Relaxed structures: Fm-3m BaF2(111) on Fm-3m BaO(100)

7 cells of BaF2(111) on 8 of BaO(100), with [1-21] along [011]; the film is strained by +3.5% and +2.4% in the plane and −2.4% along its normal. The learned potential PET-MAD placed the film on the substrate, for up to three pairs of terminations. DFT then relaxed up to 6 Å on each side of the interface, with the rest of the substrate held and the rest of the film rigid, and the same atoms of each slab alone.

The interface (98 Ba, 84 F and 56 O atoms), relaxed in r2SCAN+rVV10:
238
Lattice="-7.8013 0 0 -3.9007 -15.6027 0 0 0 51.2" pbc="T T F"
Ba -7.802 -11.703 6.638
Ba -3.901 -11.703 6.638
Ba -7.802 -7.802 6.638
Ba -3.901 -7.802 6.638
Ba -7.802 -3.902 6.638
Ba -3.901 -3.902 6.638
Ba -3.901 -0.001 6.638
Ba -0.001 -0.001 6.638
O -9.757 -13.661 6.776
O -5.856 -13.661 6.776
O -9.757 -9.76 6.776
O -5.856 -9.76 6.776
O -5.856 -5.859 6.776
O -1.955 -5.859 6.776
O -5.856 -1.959 6.776
O -1.955 -1.959 6.776
O -7.809 -15.598 9.31
O -3.908 -15.598 9.31
O -7.809 -11.698 9.31
O -3.908 -11.698 9.31
O -7.809 -7.797 9.31
O -3.908 -7.797 9.31
O -7.809 -3.897 9.31
O -3.908 -3.897 9.31
Ba -9.749 -13.649 9.368
Ba -5.848 -13.649 9.368
Ba -9.749 -9.748 9.368
Ba -5.848 -9.748 9.368
Ba -5.848 -5.847 9.368
Ba -1.947 -5.847 9.368
Ba -5.848 -1.947 9.368
Ba -1.947 -1.947 9.368
O -9.752 -13.652 12.148
O -5.851 -13.652 12.148
Ba -7.801 -11.702 12.148
Ba -3.901 -11.702 12.148
O -9.752 -9.752 12.148
O -5.851 -9.752 12.148
Ba -7.801 -7.801 12.148
Ba -3.901 -7.801 12.148
O -5.851 -5.851 12.148
O -1.95 -5.851 12.148
Ba -7.801 -3.901 12.148
Ba -3.901 -3.901 12.148
O -5.851 -1.95 12.148
O -1.95 -1.95 12.148
Ba -3.901 0 12.148
Ba 0 0 12.148
Ba -9.752 -13.652 14.906
Ba -5.851 -13.652 14.906
O -7.801 -11.702 14.906
O -3.901 -11.702 14.906
Ba -9.752 -9.752 14.906
Ba -5.851 -9.752 14.906
O -7.801 -7.801 14.906
O -3.901 -7.801 14.906
Ba -5.851 -5.851 14.906
Ba -1.95 -5.851 14.906
O -7.801 -3.901 14.906
O -3.901 -3.901 14.906
Ba -5.851 -1.95 14.906
Ba -1.95 -1.95 14.906
O -3.901 0 14.906
O 0 0 14.906
O -9.752 -13.652 17.665
O -5.851 -13.652 17.665
Ba -7.801 -11.702 17.665
Ba -3.901 -11.702 17.665
O -9.752 -9.752 17.665
O -5.851 -9.752 17.665
Ba -7.801 -7.801 17.665
Ba -3.901 -7.801 17.665
O -5.851 -5.851 17.665
O -1.95 -5.851 17.665
Ba -7.801 -3.901 17.665
Ba -3.901 -3.901 17.665
O -5.851 -1.95 17.665
O -1.95 -1.95 17.665
Ba -3.901 0 17.665
Ba 0 0 17.665
Ba -9.747 -13.643 20.434
O -7.772 -11.713 20.413
Ba -5.867 -9.753 20.44
Ba -9.748 -9.747 20.416
O -7.769 -7.793 20.41
Ba -1.944 -5.85 20.426
O -7.778 -3.881 20.447
O -3.913 -15.583 20.494
Ba -5.856 -13.661 20.45
O -3.942 -11.691 20.546
Ba -5.855 -5.843 20.451
O -3.915 -3.919 20.502
Ba -1.946 -1.96 20.455
Ba -5.843 -1.938 20.454
O -3.885 -0.016 20.46
O -3.944 -7.815 20.551
O -9.764 -13.537 23.029
O -9.726 -9.725 22.968
O -1.954 -5.92 23.004
Ba -7.812 -11.72 23.139
Ba -7.808 -7.77 23.134
O -1.982 -2.053 23.132
Ba -3.886 -15.495 23.196
O -5.889 -13.703 23.237
Ba -3.903 -11.646 23.194
Ba -3.894 -7.862 23.196
O -5.888 -5.782 23.247
Ba -3.868 -4.018 23.201
Ba -7.781 -3.816 23.169
O -5.897 -1.819 23.155
Ba -3.888 -0.076 23.176
O -5.887 -9.743 23.25
F -3.557 -9.799 25.641
F -11.351 -14.323 25.718
F -3.546 -5.26 25.709
F -7.473 -11.975 25.784
F -7.473 -7.591 25.784
F -7.463 -3.18 25.779
F -3.559 -0.792 25.773
Ba -6.093 -9.783 26.315
Ba -6.098 -5.395 26.346
Ba -6.102 -14.173 26.358
Ba -2.211 -3.018 26.443
Ba -6.112 -0.959 26.428
Ba -10.012 -12.06 26.492
Ba -2.208 -7.534 26.505
F -4.789 -12.007 27.214
F -4.784 -7.569 27.21
F -4.806 -3.115 27.237
F -0.909 -0.859 27.241
F -8.738 -14.249 27.258
F -8.768 -9.789 27.269
F -8.743 -5.33 27.263
F -6.114 -14.225 29.028
F -6.114 -9.785 29.017
F -6.113 -5.35 29.025
F -2.216 -3.078 29.049
F -6.117 -0.896 29.045
F -10.023 -12.029 29.063
F -2.222 -7.552 29.066
Ba -8.706 -14.265 29.88
Ba -4.827 -12.009 29.875
Ba -8.7 -9.792 29.883
Ba -4.829 -7.566 29.875
Ba -8.704 -5.315 29.88
Ba -4.819 -3.122 29.877
Ba -0.916 -0.853 29.878
F -11.311 -14.246 30.716
F -7.41 -12.017 30.716
F -3.51 -9.788 30.716
F -7.41 -7.559 30.716
F -3.51 -5.33 30.716
F -7.41 -3.101 30.716
F -3.51 -0.872 30.716
F -8.717 -14.244 32.52
F -4.816 -12.015 32.52
F -8.717 -9.786 32.52
F -4.816 -7.557 32.52
F -8.717 -5.328 32.52
F -4.816 -3.099 32.52
F -0.916 -0.87 32.52
Ba -11.314 -14.245 33.353
Ba -7.413 -12.016 33.353
Ba -3.513 -9.787 33.353
Ba -7.413 -7.558 33.353
Ba -3.513 -5.329 33.353
Ba -7.413 -3.1 33.353
Ba -3.513 -0.871 33.353
F -6.11 -14.246 34.184
F -10.011 -12.017 34.184
F -6.11 -9.788 34.184
F -2.209 -7.559 34.184
F -6.11 -5.33 34.184
F -2.209 -3.101 34.184
F -6.11 -0.872 34.184
F -11.318 -14.244 35.989
F -7.417 -12.015 35.989
F -3.516 -9.786 35.989
F -7.417 -7.557 35.989
F -3.516 -5.328 35.989
F -7.417 -3.099 35.989
F -3.516 -0.87 35.989
Ba -6.113 -14.245 36.821
Ba -10.014 -12.016 36.821
Ba -6.113 -9.787 36.821
Ba -2.212 -7.558 36.821
Ba -6.113 -5.329 36.821
Ba -2.212 -3.1 36.821
Ba -6.113 -0.871 36.821
F -8.71 -14.246 37.652
F -4.81 -12.017 37.652
F -8.71 -9.788 37.652
F -4.81 -7.559 37.652
F -8.71 -5.33 37.652
F -4.81 -3.101 37.652
F -0.909 -0.872 37.652
F -6.117 -14.244 39.457
F -10.017 -12.015 39.457
F -6.117 -9.786 39.457
F -2.216 -7.557 39.457
F -6.117 -5.328 39.457
F -2.216 -3.099 39.457
F -6.117 -0.87 39.457
Ba -8.72 -14.245 40.304
Ba -4.819 -12.016 40.304
Ba -8.72 -9.787 40.304
Ba -4.819 -7.558 40.304
Ba -8.72 -5.329 40.304
Ba -4.819 -3.1 40.304
Ba -0.918 -0.871 40.304
F -11.309 -14.243 41.154
F -7.409 -12.014 41.154
F -3.508 -9.785 41.154
F -7.409 -7.556 41.154
F -3.508 -5.327 41.154
F -7.409 -3.098 41.154
F -3.508 -0.869 41.154
F -8.716 -14.245 42.921
F -4.815 -12.016 42.921
F -8.716 -9.787 42.921
F -4.815 -7.558 42.921
F -8.716 -5.329 42.921
F -4.815 -3.1 42.921
F -0.915 -0.871 42.921
Ba -11.315 -14.247 43.763
Ba -7.414 -12.018 43.763
Ba -3.513 -9.789 43.763
Ba -7.414 -7.56 43.763
Ba -3.513 -5.331 43.763
Ba -7.414 -3.102 43.763
Ba -3.513 -0.873 43.763
F -6.11 -14.243 44.496
F -10.011 -12.014 44.496
F -6.11 -9.785 44.496
F -2.209 -7.556 44.496
F -6.11 -5.327 44.496
F -2.209 -3.098 44.496
F -6.11 -0.869 44.496

The strained slab of Fm-3m BaF2(111) alone (42 Ba and 84 F atoms), relaxed in r2SCAN+rVV10:
126
Lattice="-7.8013 0 0 -3.9007 -15.6027 0 0 0 32" pbc="T T F"
F -11.323 -14.244 6.593
F -7.419 -12.016 6.591
F -3.522 -9.787 6.591
F -7.418 -7.558 6.593
F -3.521 -5.329 6.593
F -7.419 -3.099 6.591
F -3.52 -0.873 6.59
Ba -6.124 -14.245 7.325
Ba -10.026 -12.016 7.324
Ba -6.123 -9.787 7.325
Ba -2.225 -7.558 7.324
Ba -6.123 -5.329 7.326
Ba -2.223 -3.101 7.324
Ba -6.123 -0.872 7.324
F -8.718 -14.245 8.165
F -4.816 -12.015 8.168
F -8.718 -9.787 8.164
F -4.816 -7.557 8.167
F -8.718 -5.329 8.165
F -4.816 -3.1 8.166
F -0.916 -0.87 8.166
F -6.125 -14.241 9.931
F -10.025 -12.011 9.931
F -6.125 -9.782 9.931
F -2.224 -7.554 9.931
F -6.125 -5.324 9.931
F -2.224 -3.096 9.932
F -6.125 -0.865 9.931
Ba -8.723 -14.241 10.783
Ba -4.822 -12.012 10.784
Ba -8.723 -9.783 10.782
Ba -4.822 -7.554 10.784
Ba -8.723 -5.325 10.783
Ba -4.822 -3.095 10.784
Ba -0.922 -0.868 10.783
F -11.318 -14.24 11.629
F -7.417 -12.011 11.629
F -3.516 -9.782 11.629
F -7.417 -7.553 11.629
F -3.516 -5.324 11.629
F -7.417 -3.095 11.629
F -3.516 -0.866 11.629
F -8.724 -14.238 13.434
F -4.823 -12.009 13.434
F -8.724 -9.78 13.434
F -4.823 -7.551 13.434
F -8.724 -5.322 13.434
F -4.823 -3.093 13.434
F -0.922 -0.864 13.434
Ba -11.321 -14.239 14.266
Ba -7.42 -12.01 14.266
Ba -3.519 -9.781 14.266
Ba -7.42 -7.552 14.266
Ba -3.519 -5.323 14.266
Ba -7.42 -3.094 14.266
Ba -3.519 -0.865 14.266
F -6.117 -14.24 15.097
F -10.017 -12.011 15.097
F -6.117 -9.782 15.097
F -2.216 -7.553 15.097
F -6.117 -5.324 15.097
F -2.216 -3.095 15.097
F -6.117 -0.866 15.097
F -11.324 -14.238 16.902
F -7.424 -12.009 16.902
F -3.523 -9.78 16.902
F -7.424 -7.551 16.902
F -3.523 -5.322 16.902
F -7.424 -3.093 16.902
F -3.523 -0.864 16.902
Ba -6.12 -14.239 17.734
Ba -10.02 -12.01 17.734
Ba -6.12 -9.781 17.734
Ba -2.219 -7.552 17.734
Ba -6.12 -5.323 17.734
Ba -2.219 -3.094 17.734
Ba -6.12 -0.865 17.734
F -8.717 -14.24 18.566
F -4.816 -12.011 18.566
F -8.717 -9.782 18.566
F -4.816 -7.553 18.566
F -8.717 -5.324 18.566
F -4.816 -3.095 18.566
F -0.916 -0.866 18.566
F -6.123 -14.238 20.37
F -10.024 -12.009 20.37
F -6.123 -9.78 20.37
F -2.223 -7.551 20.37
F -6.123 -5.322 20.37
F -2.223 -3.093 20.37
F -6.123 -0.864 20.37
Ba -8.726 -14.239 21.217
Ba -4.826 -12.01 21.217
Ba -8.726 -9.781 21.217
Ba -4.826 -7.552 21.217
Ba -8.726 -5.323 21.217
Ba -4.826 -3.094 21.217
Ba -0.925 -0.865 21.217
F -11.316 -14.237 22.068
F -7.415 -12.008 22.068
F -3.515 -9.779 22.068
F -7.415 -7.55 22.068
F -3.515 -5.321 22.068
F -7.415 -3.092 22.068
F -3.515 -0.863 22.068
F -8.723 -14.239 23.834
F -4.822 -12.01 23.834
F -8.723 -9.781 23.834
F -4.822 -7.552 23.834
F -8.723 -5.323 23.834
F -4.822 -3.094 23.834
F -0.921 -0.865 23.834
Ba -11.321 -14.241 24.677
Ba -7.421 -12.012 24.677
Ba -3.52 -9.783 24.677
Ba -7.421 -7.554 24.677
Ba -3.52 -5.326 24.677
Ba -7.421 -3.097 24.677
Ba -3.52 -0.868 24.677
F -6.117 -14.237 25.41
F -10.017 -12.008 25.41
F -6.117 -9.779 25.41
F -2.216 -7.55 25.41
F -6.117 -5.321 25.41
F -2.216 -3.092 25.41
F -6.117 -0.864 25.41
